Relaxed structures from a DFT study of these cases, among others:
- the etch reaction LaF3(s) + 2 CH4(g) → LaF(CH3)2(g) + 2 HF(g) of bulk LaF3 (P-3c1)
- the reaction La(CH3)* + F* + CH4(g) → La(CH3)2* + HF(g) at a top La atom (originally bonded to 9 F) on LaF3(0001)
- the reaction La(CH3)* + F* + Al(CH3)3(g) → La(CH3)2* + AlF(CH3)2(g) at a top La atom (originally bonded to 9 F) on LaF3(0001)
- the reaction La* + 3 F* + 2 Al(CH3)3(g) → La vacancy + LaF(CH3)2(g) + 2 AlF(CH3)2(g) at a top La atom (originally bonded to 9 F) on LaF3(0001)
- a top La atom (originally bonded to 9 F) carrying 2 CH3 (the surface has 2 F fewer) on LaF3(0001)
- the reaction La* + 3 F* + 2 CH4(g) → La vacancy + LaF(CH3)2(g) + 2 HF(g) at a top La atom (originally bonded to 9 F) on LaF3(0001)
- the reaction La(CH3)2* + F* → La vacancy + LaF(CH3)2(g) at a top La atom (originally bonded to 9 F) on LaF3(0001)
- the reaction La* + 3 F* → La vacancy + LaF3(g) at a top La atom (originally bonded to 9 F) on LaF3(0001)

They can include metastable forms and reference structures, such as a clean host or a free molecule. Learned potentials proposed many of the starting structures, and made any amorphous part.

A slab (2 C, 79 F, 6 H and 27 La atoms), relaxed in r2SCAN+rVV10 with the first 24 atoms held:
114
Lattice="12.3864 0 0 6.1932 10.727 0 0 0 30" pbc="T T F"
F 9.851 0.834 6.003
F 6.738 0.966 6.004
F 1.99 1.778 6.003
F 3.66 4.408 6.004
F 12.938 4.535 6
F 8.18 5.353 6.004
F 9.845 7.982 6
F 6.738 8.114 6.003
F 14.376 8.937 6
F 10.323 3.577 6.57
F 16.513 7.152 6.57
F 10.322 10.725 6.57
F 0 0 7.025
F 6.193 3.575 7.03
F 12.386 7.151 7.018
La 8.314 2.275 7.205
La 4.007 2.389 7.205
La 12.455 2.486 7.204
La 14.505 5.848 7.205
La 10.198 5.968 7.205
La 6.259 6.062 7.205
La 8.312 9.424 7.204
La 16.392 9.543 7.204
La 12.455 9.638 7.205
F 8.257 0.001 8.017
F 2.066 3.576 8.016
F 8.256 7.15 8.018
F 2.277 0.905 8.417
F 5.838 1.148 8.418
F 10.463 1.525 8.413
F 8.482 4.478 8.416
F 12.029 4.723 8.41
F 4.267 5.103 8.41
F 14.662 8.057 8.405
F 5.837 8.301 8.41
F 10.465 8.668 8.404
F 8.098 2.152 9.608
F 12.667 2.365 9.606
F 4.009 2.644 9.606
F 14.286 5.732 9.605
F 6.473 5.929 9.603
F 10.21 6.21 9.607
F 8.101 9.301 9.608
F 12.663 9.506 9.611
F 16.389 9.79 9.602
F 4.128 0.003 10.345
F 10.323 3.569 10.385
F 4.132 7.152 10.354
La 6.182 1.149 10.848
La 2.107 1.208 10.846
La 10.287 1.215 10.84
La 12.378 4.724 10.838
La 4.096 4.8 10.836
La 8.3 4.78 10.843
La 6.188 8.294 10.835
La 10.29 8.378 10.834
La 14.497 8.354 10.831
F 6.189 3.574 10.947
F 6.197 10.721 10.929
F 12.39 7.156 10.954
F 2.068 3.575 11.285
F 8.261 7.151 11.27
F 14.444 10.724 11.284
F 4.205 2.07 12.057
F 12.132 2.428 12.062
F 8.427 2.585 12.064
F 10.407 5.685 12.063
F 5.916 6.026 12.055
F 14.659 6.17 12.054
F 16.603 9.259 12.05
F 12.076 9.633 12.073
F 8.485 9.766 12.068
F 10.194 8.054 13.25
F 14.252 8.591 13.246
F 10.191 0.909 13.251
F 6.462 1.241 13.323
F 1.9 1.41 13.322
F 4.022 4.475 13.254
F 12.709 4.804 13.252
F 8.067 5.019 13.266
F 6.522 8.379 13.25
F 10.327 3.583 13.654
F 4.132 7.153 13.656
F 4.137 0.005 13.764
La 4.111 2.27 14.473
La 8.381 2.424 14.468
La 12.304 2.481 14.462
La 10.288 5.861 14.47
La 14.572 5.985 14.46
La 6.111 6.053 14.465
La 16.481 9.418 14.452
La 8.376 9.57 14.477
La 12.314 9.617 14.48
F 12.398 7.144 14.737
F 18.559 10.719 14.688
F 6.205 3.59 14.765
F 14.452 3.582 15.009
F 8.251 7.152 15.025
F 14.471 10.717 14.985
F 10.375 1.795 15.672
F 8.774 4.433 15.679
F 11.849 4.516 15.668
F 4.173 5.373 15.673
F 14.939 8.008 15.664
F 5.655 8.092 15.668
F 10.383 8.858 15.668
C 2.486 0.854 16.301
C 5.757 0.984 16.317
H 1.404 0.825 16.519
H 6.798 1.247 16.567
H 2.913 0.03 16.898
H 5.57 0.07 16.909
H 2.819 1.744 16.859
H 5.178 1.725 16.895

A slab (2 C, 79 F, 6 H and 27 La atoms), relaxed in r2SCAN+rVV10 with the first 24 atoms held:
114
Lattice="12.3864 0 0 6.1932 10.727 0 0 0 30" pbc="T T F"
F 9.851 0.834 6.003
F 6.738 0.966 6.004
F 1.99 1.778 6.003
F 3.66 4.408 6.004
F 12.938 4.535 6
F 8.18 5.353 6.004
F 9.845 7.982 6
F 6.738 8.114 6.003
F 14.376 8.937 6
F 10.323 3.577 6.57
F 16.513 7.152 6.57
F 10.322 10.725 6.57
F 0 0 7.025
F 6.193 3.575 7.03
F 12.386 7.151 7.018
La 8.314 2.275 7.205
La 4.007 2.389 7.205
La 12.455 2.486 7.204
La 14.505 5.848 7.205
La 10.198 5.968 7.205
La 6.259 6.062 7.205
La 8.312 9.424 7.204
La 16.392 9.543 7.204
La 12.455 9.638 7.205
F 8.255 0.009 8.004
F 2.073 3.573 8.005
F 8.251 7.143 8.005
F 2.27 0.899 8.426
F 5.831 1.157 8.421
F 10.471 1.527 8.425
F 8.477 4.468 8.42
F 12.039 4.753 8.4
F 4.278 5.103 8.415
F 14.634 8.051 8.396
F 5.832 8.306 8.421
F 10.486 8.644 8.398
F 8.101 2.165 9.624
F 12.683 2.447 9.598
F 4.017 2.634 9.621
F 14.342 5.708 9.607
F 6.464 5.927 9.618
F 10.16 6.174 9.611
F 8.159 9.241 9.592
F 12.66 9.57 9.614
F 16.311 9.768 9.591
F 10.345 3.562 10.445
F 16.517 7.176 10.408
F 10.301 10.713 10.395
F 6.196 10.721 10.63
F 12.39 7.16 10.727
La 2.086 1.224 10.845
La 10.287 1.19 10.844
La 12.405 4.737 10.819
La 4.099 4.814 10.844
La 8.307 4.769 10.849
La 6.214 8.306 10.836
La 10.281 8.349 10.82
La 14.481 8.377 10.813
La 6.167 1.143 10.852
F 6.186 3.573 10.96
F 8.24 0.029 11.26
F 2.098 3.572 11.257
F 8.243 7.124 11.251
F 16.721 9.38 12.041
F 8.311 9.803 12.048
F 4.228 2.038 12.091
F 12.175 2.257 12.059
F 8.435 2.626 12.098
F 10.504 5.74 12.087
F 5.879 6.016 12.086
F 14.574 6.228 12.075
F 12.064 9.536 12.097
F 12.904 4.537 13.159
F 9.871 8.036 13.171
F 14.382 8.891 13.154
F 10.146 0.964 13.297
F 3.965 4.462 13.287
F 8.087 5.076 13.298
F 6.486 8.317 13.295
F 6.503 1.196 13.357
F 1.96 1.405 13.367
F 10.397 3.667 13.694
F 16.41 7.167 13.695
F 10.371 10.628 13.811
F 12.399 7.152 14.087
La 12.347 2.498 14.448
La 16.445 9.441 14.434
La 4.14 2.189 14.495
La 8.435 2.488 14.484
La 14.481 5.878 14.487
La 10.246 5.998 14.498
La 6.035 6.066 14.48
La 8.358 9.535 14.451
La 12.451 9.591 14.507
F 18.55 10.723 14.615
F 6.207 3.591 14.779
F 8.35 0.078 15.108
F 2.113 3.48 15.134
F 8.145 7.171 15.141
F 12.113 4.836 15.538
F 14.539 8.067 15.541
F 10.549 8.499 15.557
F 10.458 1.923 15.715
F 8.844 4.463 15.721
F 4.12 5.42 15.715
F 5.508 8.099 15.708
C 2.523 0.683 16.323
C 5.72 0.919 16.355
H 1.439 0.631 16.533
H 6.777 1.102 16.605
H 2.844 1.556 16.909
H 9.153 10.567 16.89
H 11.657 10.725 16.912
H 5.191 1.681 16.954

A slab (2 C, 79 F, 6 H and 27 La atoms), relaxed in r2SCAN+rVV10 with the first 24 atoms held:
114
Lattice="12.3864 0 0 6.1932 10.727 0 0 0 30" pbc="T T F"
F 9.851 0.834 6.003
F 6.738 0.966 6.004
F 1.99 1.778 6.003
F 3.66 4.408 6.004
F 12.938 4.535 6
F 8.18 5.353 6.004
F 9.845 7.982 6
F 6.738 8.114 6.003
F 14.376 8.937 6
F 10.323 3.577 6.57
F 16.513 7.152 6.57
F 10.322 10.725 6.57
F 0 0 7.025
F 6.193 3.575 7.03
F 12.386 7.151 7.018
La 8.314 2.275 7.205
La 4.007 2.389 7.205
La 12.455 2.486 7.204
La 14.505 5.848 7.205
La 10.198 5.968 7.205
La 6.259 6.062 7.205
La 8.312 9.424 7.204
La 16.392 9.543 7.204
La 12.455 9.638 7.205
F 8.256 0.001 8.003
F 2.066 3.576 8.003
F 8.256 7.149 8.006
F 2.264 0.895 8.42
F 5.834 1.164 8.422
F 10.478 1.519 8.416
F 8.469 4.467 8.419
F 12.028 4.74 8.411
F 4.281 5.098 8.414
F 14.65 8.047 8.407
F 5.833 8.316 8.414
F 10.481 8.661 8.406
F 8.128 2.121 9.612
F 12.679 2.411 9.608
F 3.964 2.634 9.607
F 14.317 5.703 9.607
F 6.485 5.97 9.605
F 10.171 6.197 9.609
F 8.134 9.267 9.606
F 12.676 9.55 9.614
F 16.342 9.779 9.603
F 4.127 0.002 10.375
F 10.323 3.568 10.418
F 4.133 7.154 10.387
La 6.191 1.145 10.849
La 2.103 1.22 10.845
La 10.283 1.205 10.84
F 6.187 3.573 10.836
La 12.388 4.724 10.837
La 4.089 4.794 10.838
La 8.297 4.789 10.844
F 12.391 7.158 10.847
La 6.202 8.292 10.834
La 10.283 8.369 10.834
La 14.495 8.367 10.83
F 6.198 10.72 10.8
F 8.251 0 11.308
F 2.069 3.575 11.306
F 8.262 7.148 11.285
F 4.246 2.097 12.06
F 12.135 2.364 12.066
F 8.378 2.616 12.074
F 10.463 5.712 12.07
F 5.918 5.971 12.061
F 14.613 6.199 12.062
F 16.658 9.296 12.055
F 12.076 9.578 12.081
F 8.429 9.791 12.067
F 12.758 4.723 13.25
F 10.103 8.054 13.244
F 14.297 8.669 13.239
F 10.12 0.916 13.256
F 6.481 1.192 13.331
F 1.936 1.454 13.328
F 3.96 4.478 13.261
F 8.108 5.084 13.268
F 6.552 8.314 13.255
F 10.33 3.588 13.653
F 16.515 7.155 13.654
F 10.336 10.722 13.762
La 4.106 2.262 14.477
La 8.39 2.411 14.473
La 12.321 2.496 14.461
La 10.267 5.872 14.476
La 14.58 5.96 14.463
La 6.119 6.068 14.469
La 16.463 9.426 14.453
La 8.381 9.551 14.474
La 12.338 9.621 14.484
F 12.402 7.142 14.61
F 18.561 10.721 14.596
F 6.206 3.592 14.697
F 2.076 3.573 15.081
F 8.243 7.153 15.101
F 14.474 10.725 15.06
F 10.407 1.795 15.672
F 8.758 4.416 15.681
F 11.853 4.556 15.66
F 4.197 5.378 15.68
F 14.896 7.995 15.652
F 5.639 8.121 15.669
F 10.425 8.822 15.657
C 2.478 0.802 16.299
C 5.735 1.009 16.325
H 1.396 0.711 16.508
H 6.77 1.292 16.581
H 5.564 0.085 16.908
H 2.756 1.707 16.859
H 5.138 1.733 16.909
H 9.14 10.724 16.89

A slab (2 C, 79 F, 6 H and 27 La atoms), relaxed in r2SCAN+rVV10 with the first 24 atoms held:
114
Lattice="12.3864 0 0 6.1932 10.727 0 0 0 30" pbc="T T F"
F 9.851 0.834 6.003
F 6.738 0.966 6.004
F 1.99 1.778 6.003
F 3.66 4.408 6.004
F 12.938 4.535 6
F 8.18 5.353 6.004
F 9.845 7.982 6
F 6.738 8.114 6.003
F 14.376 8.937 6
F 10.323 3.577 6.57
F 16.513 7.152 6.57
F 10.322 10.725 6.57
F 0 0 7.025
F 6.193 3.575 7.03
F 12.386 7.151 7.018
La 8.314 2.275 7.205
La 4.007 2.389 7.205
La 12.455 2.486 7.204
La 14.505 5.848 7.205
La 10.198 5.968 7.205
La 6.259 6.062 7.205
La 8.312 9.424 7.204
La 16.392 9.543 7.204
La 12.455 9.638 7.205
F 14.449 3.582 7.999
F 8.264 7.148 8
F 14.446 10.723 8.002
F 2.244 0.892 8.411
F 5.832 1.161 8.43
F 10.489 1.5 8.401
F 8.468 4.469 8.423
F 12.021 4.74 8.421
F 4.282 5.101 8.431
F 14.656 8.044 8.41
F 5.844 8.333 8.399
F 10.48 8.666 8.41
F 8.179 2.088 9.6
F 12.658 2.439 9.607
F 3.908 2.607 9.593
F 14.303 5.733 9.614
F 6.495 6.04 9.602
F 10.193 6.195 9.625
F 8.171 9.262 9.609
F 12.656 9.524 9.616
F 16.332 9.743 9.604
F 4.121 0.031 10.44
F 4.155 7.139 10.448
F 6.189 3.576 10.549
F 10.3 3.557 10.461
F 6.2 10.725 10.634
La 2.078 1.237 10.829
La 6.212 1.166 10.846
La 10.289 1.181 10.813
La 4.089 4.76 10.847
La 8.27 4.795 10.838
La 6.219 8.311 10.81
La 14.5 8.349 10.839
La 10.292 8.385 10.838
La 12.373 4.722 10.851
F 12.387 7.154 10.9
F 14.436 3.605 11.237
F 8.291 7.144 11.253
F 14.43 10.704 11.257
F 4.365 2.261 12.048
F 12.115 2.306 12.076
F 8.204 2.647 12.064
F 10.491 5.669 12.108
F 5.947 5.781 12.07
F 14.627 6.209 12.081
F 16.726 9.339 12.071
F 12.068 9.582 12.084
F 8.34 9.837 12.088
F 6.721 8.084 13.148
F 9.85 0.877 13.156
F 2.033 1.844 13.205
F 12.821 4.677 13.339
F 8.165 5.069 13.293
F 10.109 8.038 13.276
F 14.299 8.666 13.275
F 6.435 1.155 13.369
F 3.863 4.503 13.363
F 4.027 0.004 13.717
F 10.348 3.474 13.684
F 4.215 7.247 13.674
F 12.389 0.012 14.065
La 8.367 2.363 14.45
La 4.073 2.259 14.467
La 12.437 2.454 14.501
La 10.291 5.776 14.493
La 6.172 6.075 14.456
La 14.647 6.054 14.483
La 8.277 9.428 14.495
La 12.227 9.619 14.479
La 16.44 9.566 14.478
F 6.182 3.589 14.626
F 12.394 7.12 14.716
F 8.152 0.013 15.137
F 8.299 7.042 15.183
F 2.157 0.823 15.535
F 10.514 1.395 15.538
F 5.938 8.442 15.525
F 8.762 4.293 15.707
F 11.721 4.414 15.734
F 4.316 5.613 15.74
F 15.007 8.054 15.7
F 10.323 8.917 15.704
C 2.151 3.674 16.098
C 5.473 0.925 16.322
H 5.941 1.889 16.599
H 13.975 2.886 16.623
H 3.148 3.594 16.568
H 14.142 4.578 16.592
H 4.489 0.924 16.823
H 6.045 0.196 16.918

A molecule (2 C, 1 F, 6 H and 1 La atoms), relaxed in r2SCAN+rVV10:
10
pbc="F F F"
La -0.972 0.582 0.588
F -0.509 1.138 2.551
C -0.598 -1.849 0.36
H 0.347 -2.151 0.828
H -1.381 -2.467 0.819
H -0.532 -2.148 -0.695
C 0.695 1.604 -0.923
H 0.694 1.119 -1.909
H 0.545 2.678 -1.094
H 1.712 1.494 -0.525
